BeAg2TiS4 (I-42m)

This crystal was modelled from BeAg2SnS4 (I-42m; itself a constructed crystal) by replacing Sn by Ti.

Method
HSE06: hybrid DFT (our DFT code), gave the structure
r2SCAN: meta-GGA DFT (our DFT code), relaxed for itself
PET-OMAD-S: machine-learned potential, relaxed for itself
SCAN: meta-GGA DFT (GPAW), at the HSE06 geometry

Computing times, on virtual CPUs of a shared AMD EPYC server
Method | k-points | One run
HSE06 (our DFT code) | 6×6×6 | 84 s on 4 CPUs
r2SCAN (our DFT code) | 6×6×6 | 47 s on 1 CPU
SCAN (GPAW) | 6×6×6 | not given
MS1 (VASP) | 6×6×6 | not given
DD-r2SCANH+SOC (our DFT code) | 3×3×3 | 2.5 min on 2 CPUs
PET-OMAD-S | n/a | under 1 s on 1 CPU
One run is the wall time to compute the 8-atom cell from scratch, at fixed geometry with those k-points, plus any analysis of its bands, orbitals and charges, which differs between methods. One run of DD-r2SCANH+SOC (our DFT code) leaves out the run for its permittivity.

The formation energy's elemental references include the S8 molecule.

Structure
The crystal is tetragonal, I-42m (No. 121), with a = 5.259 Å, c = 11.753 Å. Its sites are Be 2a (0, 0, 0); S 8i (0.261, 0.261, 0.3985); Ag 4d (0, 1/2, 1/4); Ti 2b (0, 0, 1/2). Ti has 4 S at 2.28 Å; Be has 4 S at 2.14 Å; Ag has 4 S at 2.55 Å.

Properties
Property | Method and value
Band gap (eV) | HSE06 gives 1.97, r2SCAN gives 1.15, SCAN gives 1.20
Formation energy (eV/atom) | HSE06 gives −0.815, r2SCAN gives −0.852, PET-OMAD-S gives −0.715
Volume per atom (Å³) | HSE06 gives 20.32, r2SCAN gives 20.22, PET-OMAD-S gives 19.51
Bulk modulus (GPa) | PET-OMAD-S gives 76
Harmonic-mean electron mass (m_e) | r2SCAN gives 2.310
Harmonic-mean hole mass (m_e) | r2SCAN gives 2.97
Shear modulus (GPa) | PET-OMAD-S gives 18
Debye temperature from elasticity (K) | PET-OMAD-S gives 258

In HSE06 the gap is indirect. PBEsol in the program VASP disagrees on the harmonic-mean hole mass, giving 1.78 m_e.

Stability
At 0 K, HSE06 finds no imaginary vibration at the zone centre.